Relaxed surfaces of SbLi2Ag (F-43m)

Miller indices refer to the conventional cell with roughly a = 6.6 Å. A slab's termination, or an adsorbate's site, needn't be the most stable one. Unless it was free, the lattice is the bulk crystal's, which may come from another functional.

A (111) slab (8 Ag, 16 Li and 8 Sb atoms), relaxed in r2SCAN with the first 14 atoms held:
32
Lattice="4.677 0 0 0 8.1009 0 0 0 29.6751" pbc="T T F"
Ag 0 0 11.973
Ag 2.339 4.05 11.973
Sb 0 2.7 12.928
Sb 2.339 6.751 12.928
Li 2.339 1.35 13.883
Li 0 5.401 13.883
Li 0 0 14.838
Li 2.339 4.05 14.838
Ag 0 2.7 15.792
Ag 2.339 6.751 15.792
Sb 2.339 1.35 16.747
Sb 0 5.401 16.747
Li 0 0 17.702
Li 2.339 4.05 17.702
Li 0 2.637 7.577
Ag 2.339 1.297 8.545
Ag 0 5.384 8.538
Sb 2.339 3.983 8.928
Sb 0 8.099 9.064
Li 2.339 6.703 9.548
Li 0 2.698 10.192
Li 2.339 1.203 11.167
Li 0 5.512 11.175
Li 2.339 6.704 18.602
Li 0 2.759 18.667
Ag 2.339 1.329 19.458
Ag 0 5.479 19.697
Sb 2.339 4.01 20.578
Sb 0 0.107 20.813
Li 0 2.981 21.367
Li 2.339 6.609 21.4
Li 2.339 1.405 21.994

A (110) slab (7 Ag, 14 Li and 7 Sb atoms), relaxed in r2SCAN:
28
Lattice="4.677 0 0 0 6.6143 0 0 0 28.4311" pbc="T T F"
Sb 0 0.034 7.024
Li 2.339 5.256 7.192
Li 0 3.149 7.403
Ag 2.339 1.406 7.578
Li 0 1.498 9.509
Sb 2.339 3.391 9.504
Ag 0 5.092 9.454
Li 2.339 6.483 9.75
Li 0 3.339 11.738
Sb 0 0.01 11.898
Ag 2.339 1.704 11.852
Li 2.339 4.949 11.965
Li 2.339 0.078 14.216
Li 0 1.724 14.216
Sb 2.339 3.301 14.216
Ag 0 4.946 14.216
Sb 0 0.01 16.533
Li 2.339 4.949 16.466
Ag 2.339 1.704 16.579
Li 0 3.339 16.693
Li 2.339 6.483 18.681
Li 0 1.498 18.922
Sb 2.339 3.391 18.927
Ag 0 5.092 18.978
Ag 2.339 1.406 20.853
Li 0 3.149 21.028
Li 2.339 5.256 21.239
Sb 0 0.034 21.408

A (111) slab (4 Ag, 8 Li and 4 Sb atoms), relaxed in r2SCAN with the first 6 atoms held:
16
Lattice="4.677 0 0 -2.3385 4.0504 0 0 0 28.7204" pbc="T T F"
Ag 0 0 11.973
Sb 0 2.7 12.928
Li 2.339 1.35 13.883
Li 0 0 14.838
Ag 0 2.7 15.792
Sb 2.339 1.35 16.747
Li 0 2.7 7.426
Ag 2.339 1.35 8.432
Sb 0 0 8.889
Li 0 2.7 10.134
Li 2.339 1.35 11.225
Li 0 0 17.763
Li 0 2.7 18.807
Ag 2.339 1.35 19.74
Sb 0 0 20.576
Li 0 2.7 21.534

A (331) slab (7 Ag, 14 Li and 7 Sb atoms), relaxed in r2SCAN with the first 10 atoms held:
28
Lattice="4.677 0 0 2.3385 10.1934 0 0 0 24.6427" pbc="T T F"
Ag 2.339 9.12 10.614
Sb 4.677 7.511 10.994
Li 2.339 5.901 11.373
Li 4.677 4.292 11.752
Ag 2.339 2.682 12.132
Sb 4.677 1.073 12.511
Li 4.677 9.657 12.89
Li 2.339 8.047 13.27
Ag 4.677 6.438 13.649
Sb 2.339 4.828 14.028
Li 4.677 2.948 7.479
Sb 2.339 10.098 7.847
Ag 2.339 1.375 8.031
Li 4.677 8.79 8.321
Li 2.339 7.023 8.843
Sb 2.339 3.864 9.219
Ag 4.677 5.344 9.266
Li 4.677 1.98 9.907
Li 2.339 0.414 10.472
Li 4.677 3.021 14.478
Li 2.339 1.355 14.755
Ag 4.677 0.019 15.379
Sb 4.677 8.564 15.532
Li 2.339 7.223 15.904
Li 4.677 5.044 16.143
Ag 2.339 3.386 16.409
Sb 4.677 2.217 17.221
Li 2.339 0.639 17.464

A (100) slab (10 Ag, 20 Li and 10 Sb atoms), relaxed in r2SCAN:
40
Lattice="6.6143 0 0 0 6.6143 0 0 0 30.9358" pbc="T T F"
Li 4.961 1.654 7.421
Ag 4.961 4.961 7.836
Sb 3.151 0.086 8.717
Sb 0.156 3.221 8.717
Li 2.973 3.333 8.893
Li 0.334 6.588 8.893
Ag 4.961 1.654 10.334
Li 4.961 4.961 10.459
Li 1.654 1.654 10.651
Ag 1.654 4.961 10.651
Li 3.444 0.035 12.135
Li 6.478 3.272 12.135
Sb 6.548 0.018 12.153
Sb 3.374 3.29 12.153
Ag 1.654 1.654 13.735
Li 1.654 4.961 13.706
Li 4.961 1.654 13.923
Ag 4.961 4.961 13.89
Li 0.113 0 15.468
Sb 3.25 0 15.468
Sb 0.057 3.307 15.468
Li 3.194 3.307 15.468
Ag 4.961 1.654 17.045
Li 4.961 4.961 17.012
Li 1.654 1.654 17.23
Ag 1.654 4.961 17.201
Sb 3.374 3.325 18.783
Li 6.478 3.342 18.801
Li 3.444 6.579 18.801
Sb 6.548 6.597 18.783
Ag 1.654 1.654 20.284
Li 1.654 4.961 20.285
Li 4.961 1.654 20.477
Ag 4.961 4.961 20.601
Li 0.334 0.026 22.042
Li 2.973 3.281 22.042
Sb 0.156 3.393 22.219
Sb 3.151 6.528 22.219
Ag 4.961 1.654 23.1
Li 4.961 4.961 23.515
